Relaxed surfaces of Cu2HgSnSe2S2 (C2)

Miller indices refer to the conventional cell with roughly a = 12.7 Å, b = 5.8 Å, c = 5.8 Å, beta = 116.7°. A slab's termination, or an adsorbate's site, needn't be the most stable one. Unless it was free, the lattice is the bulk crystal's, which may come from another functional.

A (100) slab with N added as an adsorbate (4 Cu, 2 Hg, 1 N, 4 S, 4 Se and 2 Sn atoms, net moment 1 μB), relaxed in RPBE with the first 11 atoms held:
17
Lattice="5.8522 0 0 0 5.8811 0 0 0 25.767" pbc="T T F"
Cu 0.064 0.035 7.013
Se 4.404 1.734 7.049
S 1.479 4.311 7.209
Hg 2.939 0.104 8.686
Sn 0.038 3.039 8.794
S 1.412 1.627 10.349
Se 4.419 4.473 10.43
Cu 5.823 0.311 11.628
Cu 2.897 2.88 11.639
Se 1.493 4.599 12.837
S 4.338 1.565 12.918
N 3.713 1.283 14.421
Hg 0.298 3.083 14.764
Sn 2.691 5.458 15.043
Cu 2.958 2.47 15.943
S 4.298 4.147 16.374
Se 1.142 1.102 16.521

A (100) slab with N added as an adsorbate (4 Cu, 2 Hg, 1 N, 4 S, 4 Se and 2 Sn atoms, net moment 1 μB), relaxed in RPBE with the first 11 atoms held:
17
Lattice="5.8522 0 0 0 5.8811 0 0 0 25.767" pbc="T T F"
Cu 0.064 0.035 7.013
Se 4.404 1.734 7.049
S 1.479 4.311 7.209
Hg 2.939 0.104 8.686
Sn 0.038 3.039 8.794
S 1.412 1.627 10.349
Se 4.419 4.473 10.43
Cu 5.823 0.311 11.628
Cu 2.897 2.88 11.639
Se 1.493 4.599 12.837
S 4.338 1.565 12.918
Sn 3.111 0.059 14.498
Hg 0.416 2.919 14.589
Se 1.442 1.1 16.29
N 4.814 3.413 16.462
Cu 3.367 2.263 16.648
S 4.202 4.876 16.638

A (100) slab with N added as an adsorbate (4 Cu, 2 Hg, 1 N, 4 S, 4 Se and 2 Sn atoms), relaxed in RPBE with the first 11 atoms held:
17
Lattice="5.8522 0 0 0 5.8811 0 0 0 25.767" pbc="T T F"
Cu 0.064 0.035 7.013
Se 4.404 1.734 7.049
S 1.479 4.311 7.209
Hg 2.939 0.104 8.686
Sn 0.038 3.039 8.794
S 1.412 1.627 10.349
Se 4.419 4.473 10.43
Cu 5.823 0.311 11.628
Cu 2.897 2.88 11.639
Se 1.493 4.599 12.837
S 4.338 1.565 12.918
Sn 2.925 0.133 14.516
Hg 5.666 3.101 14.546
S 4.456 4.89 16.123
N 1.116 2.791 16.42
Cu 2.66 3.784 16.557
Se 1.674 1.119 16.728

A (100) slab with N added as an adsorbate (4 Cu, 2 Hg, 1 N, 4 S, 4 Se and 2 Sn atoms, net moment 0.9 μB), relaxed in RPBE with the first 11 atoms held:
17
Lattice="5.8522 0 0 0 5.8811 0 0 0 25.767" pbc="T T F"
Cu 0.064 0.035 7.013
Se 4.404 1.734 7.049
S 1.479 4.311 7.209
Hg 2.939 0.104 8.686
Sn 0.038 3.039 8.794
S 1.412 1.627 10.349
Se 4.419 4.473 10.43
Cu 5.823 0.311 11.628
Cu 2.897 2.88 11.639
Se 1.493 4.599 12.837
S 4.338 1.565 12.918
Sn 2.937 0.138 14.508
Hg 5.671 3.081 14.55
S 4.405 4.85 16.115
N 1.004 2.771 16.484
Cu 2.598 3.736 16.542
Se 1.853 1.205 16.755

A (100) slab (4 Cu, 2 Hg, 4 S, 4 Se and 2 Sn atoms), relaxed in RPBE with the first 11 atoms held:
16
Lattice="5.8522 0 0 0 5.8811 0 0 0 25.767" pbc="T T F"
Cu 0.064 0.035 7.013
Se 4.404 1.734 7.049
S 1.479 4.311 7.209
Hg 2.939 0.104 8.686
Sn 0.038 3.039 8.794
S 1.412 1.627 10.349
Se 4.419 4.473 10.43
Cu 5.823 0.311 11.628
Cu 2.897 2.88 11.639
Se 1.493 4.599 12.837
S 4.338 1.565 12.918
Sn 2.975 0.143 14.467
Hg 0.04 3.081 14.578
S 4.405 4.74 16.05
Se 1.477 1.433 16.216
Cu 2.986 3.139 16.24

A (100) slab with C added as an adsorbate (1 C, 4 Cu, 2 Hg, 4 S, 4 Se and 2 Sn atoms), relaxed in RPBE with the first 11 atoms held:
17
Lattice="5.8522 0 0 0 5.8811 0 0 0 25.767" pbc="T T F"
Cu 0.064 0.035 7.013
Se 4.404 1.734 7.049
S 1.479 4.311 7.209
Hg 2.939 0.104 8.686
Sn 0.038 3.039 8.794
S 1.412 1.627 10.349
Se 4.419 4.473 10.43
Cu 5.823 0.311 11.628
Cu 2.897 2.88 11.639
Se 1.493 4.599 12.837
S 4.338 1.565 12.918
C 3.986 1.378 14.513
Hg 0.483 3.412 15.055
Sn 2.928 5.472 15.225
Cu 3.305 2.458 15.978
Se 1.364 1.276 16.625
S 4.491 4.176 16.742

A (100) slab with C added as an adsorbate (1 C, 4 Cu, 2 Hg, 4 S, 4 Se and 2 Sn atoms), relaxed in RPBE with the first 11 atoms held:
17
Lattice="5.8522 0 0 0 5.8811 0 0 0 25.767" pbc="T T F"
Cu 0.064 0.035 7.013
Se 4.404 1.734 7.049
S 1.479 4.311 7.209
Hg 2.939 0.104 8.686
Sn 0.038 3.039 8.794
S 1.412 1.627 10.349
Se 4.419 4.473 10.43
Cu 5.823 0.311 11.628
Cu 2.897 2.88 11.639
Se 1.493 4.599 12.837
S 4.338 1.565 12.918
Sn 3.068 5.825 14.447
Hg 0.049 2.601 14.624
S 4.589 4.781 16.053
C 1.404 2.661 16.295
Cu 2.689 3.912 16.712
Se 2.149 1.061 16.78

A (100) slab with O added as an adsorbate (4 Cu, 2 Hg, 1 O, 4 S, 4 Se and 2 Sn atoms), relaxed in RPBE with the first 11 atoms held:
17
Lattice="5.8522 0 0 0 5.8811 0 0 0 25.767" pbc="T T F"
Cu 0.064 0.035 7.013
Se 4.404 1.734 7.049
S 1.479 4.311 7.209
Hg 2.939 0.104 8.686
Sn 0.038 3.039 8.794
S 1.412 1.627 10.349
Se 4.419 4.473 10.43
Cu 5.823 0.311 11.628
Cu 2.897 2.88 11.639
Se 1.493 4.599 12.837
S 4.338 1.565 12.918
Sn 3.06 0.127 14.349
Hg 0.328 3.813 15.099
O 1.392 0.754 15.365
S 4.266 5.072 16.301
Cu 2.892 3.436 16.555
Se 1.241 1.9 16.797

A (100) slab with O added as an adsorbate (4 Cu, 2 Hg, 1 O, 4 S, 4 Se and 2 Sn atoms), relaxed in RPBE with the first 11 atoms held:
17
Lattice="5.8522 0 0 0 5.8811 0 0 0 25.767" pbc="T T F"
Cu 0.064 0.035 7.013
Se 4.404 1.734 7.049
S 1.479 4.311 7.209
Hg 2.939 0.104 8.686
Sn 0.038 3.039 8.794
S 1.412 1.627 10.349
Se 4.419 4.473 10.43
Cu 5.823 0.311 11.628
Cu 2.897 2.88 11.639
Se 1.493 4.599 12.837
S 4.338 1.565 12.918
Sn 2.961 0.149 14.47
Hg 0.065 2.993 14.587
S 4.672 4.984 15.933
Se 1.293 1.296 16.375
Cu 3.391 3.564 16.813
O 2.309 2.229 17.473

A (100) slab with O added as an adsorbate (4 Cu, 2 Hg, 1 O, 4 S, 4 Se and 2 Sn atoms), relaxed in RPBE with the first 11 atoms held:
17
Lattice="5.8522 0 0 0 5.8811 0 0 0 25.767" pbc="T T F"
Cu 0.064 0.035 7.013
Se 4.404 1.734 7.049
S 1.479 4.311 7.209
Hg 2.939 0.104 8.686
Sn 0.038 3.039 8.794
S 1.412 1.627 10.349
Se 4.419 4.473 10.43
Cu 5.823 0.311 11.628
Cu 2.897 2.88 11.639
Se 1.493 4.599 12.837
S 4.338 1.565 12.918
Sn 3.005 0.126 14.461
Hg 0.023 3.119 14.615
Se 1.244 1.165 16.133
S 4.586 4.873 16.2
Cu 2.583 2.773 16.868
O 3.684 4.2 17.334

A (100) slab with CO added as an adsorbate (1 C, 4 Cu, 2 Hg, 1 O, 4 S, 4 Se and 2 Sn atoms), relaxed in RPBE with the first 11 atoms held:
18
Lattice="5.8522 0 0 0 5.8811 0 0 0 25.767" pbc="T T F"
Cu 0.064 0.035 7.013
Se 4.404 1.734 7.049
S 1.479 4.311 7.209
Hg 2.939 0.104 8.686
Sn 0.038 3.039 8.794
S 1.412 1.627 10.349
Se 4.419 4.473 10.43
Cu 5.823 0.311 11.628
Cu 2.897 2.88 11.639
Se 1.493 4.599 12.837
S 4.338 1.565 12.918
Sn 2.978 0.128 14.451
Hg 0.041 3.083 14.574
S 4.373 4.702 16.026
Se 1.569 1.529 16.168
Cu 3.355 2.941 16.997
C 3.964 2.391 18.658
O 4.291 2.031 19.698

A (100) slab with H added as an adsorbate (4 Cu, 1 H, 2 Hg, 4 S, 4 Se and 2 Sn atoms), relaxed in RPBE with the first 11 atoms held:
17
Lattice="5.8522 0 0 0 5.8811 0 0 0 25.767" pbc="T T F"
Cu 0.064 0.035 7.013
Se 4.404 1.734 7.049
S 1.479 4.311 7.209
Hg 2.939 0.104 8.686
Sn 0.038 3.039 8.794
S 1.412 1.627 10.349
Se 4.419 4.473 10.43
Cu 5.823 0.311 11.628
Cu 2.897 2.88 11.639
Se 1.493 4.599 12.837
S 4.338 1.565 12.918
Sn 3.014 0.196 14.475
Hg 0.17 3.175 14.648
H 4.974 2.255 15.904
Cu 3.646 3.128 16.211
S 4.486 5.148 16.172
Se 1.877 1.661 16.302

A (100) slab with H added as an adsorbate (4 Cu, 1 H, 2 Hg, 4 S, 4 Se and 2 Sn atoms, net moment 1 μB), relaxed in RPBE with the first 11 atoms held:
17
Lattice="5.8522 0 0 0 5.8811 0 0 0 25.767" pbc="T T F"
Cu 0.064 0.035 7.013
Se 4.404 1.734 7.049
S 1.479 4.311 7.209
Hg 2.939 0.104 8.686
Sn 0.038 3.039 8.794
S 1.412 1.627 10.349
Se 4.419 4.473 10.43
Cu 5.823 0.311 11.628
Cu 2.897 2.88 11.639
Se 1.493 4.599 12.837
S 4.338 1.565 12.918
Sn 2.964 0.155 14.47
Hg 0.041 3.031 14.567
S 4.411 4.716 15.987
Se 1.552 1.525 16.235
Cu 2.833 3.424 16.826
H 1.988 3.398 18.098
